Relaxed surfaces of LuTa2C3 (Immm)

Miller indices refer to the conventional cell with roughly a = 3.2 Å, b = 9.8 Å, c = 4.6 Å. A slab's termination, or an adsorbate's site, needn't be the most stable one. Unless it was free, the lattice is the bulk crystal's, which may come from another functional.

A (001) slab (12 C, 4 Lu and 8 Ta atoms), relaxed in r2SCAN:
24
Lattice="3.2162 0 0 0 9.7179 0 0 0 22.0832" pbc="T T F"
Lu 0 0 7.488
C 1.608 1.778 7.628
C 1.608 4.859 7.605
C 1.608 7.94 7.628
Ta 0 3.276 7.827
Ta 0 6.442 7.827
C 0 0 9.798
Ta 1.608 1.571 9.883
C 0 3.156 9.902
C 0 6.562 9.902
Ta 1.608 8.147 9.883
Lu 1.608 4.859 9.982
Lu 0 0 12.101
C 1.608 1.703 12.181
Ta 0 3.288 12.2
Ta 0 6.43 12.2
C 1.608 8.015 12.181
C 1.608 4.859 12.285
Ta 1.608 1.583 14.256
Ta 1.608 8.135 14.256
C 0 0 14.479
C 0 3.081 14.455
C 0 6.637 14.455
Lu 1.608 4.859 14.595

A (001) slab with H added as an adsorbate (24 C, 1 H, 8 Lu and 16 Ta atoms), relaxed in r2SCAN with the first 24 atoms held:
49
Lattice="6.4324 0 0 0 9.7179 0 0 0 22.0832" pbc="T T F"
Lu 0 0 6.238
Lu 3.216 0 6.238
C 1.608 1.778 6.378
C 4.824 1.778 6.378
C 1.608 4.859 6.355
C 4.824 4.859 6.355
C 1.608 7.94 6.378
C 4.824 7.94 6.378
Ta 0 3.276 6.577
Ta 3.216 3.276 6.577
Ta 0 6.442 6.577
Ta 3.216 6.442 6.577
C 0 0 8.548
C 3.216 0 8.548
Ta 1.608 1.571 8.633
Ta 4.824 1.571 8.633
Ta 1.608 8.147 8.633
Ta 4.824 8.147 8.633
C 0 3.156 8.652
C 3.216 3.156 8.652
Lu 1.608 4.859 8.732
Lu 4.824 4.859 8.732
C 0 6.562 8.652
C 3.216 6.562 8.652
Lu 3.216 0.007 10.847
Lu 0 -0.001 10.853
C 1.608 1.705 10.93
C 4.824 1.705 10.93
Ta 0 3.284 10.934
Ta 3.216 3.28 10.93
Ta 0 6.426 10.922
Ta 3.216 6.437 10.941
C 1.61 8.018 10.945
C 4.822 8.018 10.945
C 1.608 4.864 11.038
C 4.825 4.864 11.038
Ta 1.602 1.593 13.002
Ta 4.831 1.593 13.002
Ta 1.644 8.171 13.007
Ta 4.789 8.171 13.007
C 0 0.018 13.225
C 3.216 0.003 13.231
C 0 3.086 13.203
C 3.216 3.091 13.204
C 3.216 6.651 13.203
Lu 1.626 4.835 13.322
Lu 4.806 4.835 13.322
C 0 6.659 13.301
H 0 6.133 14.308
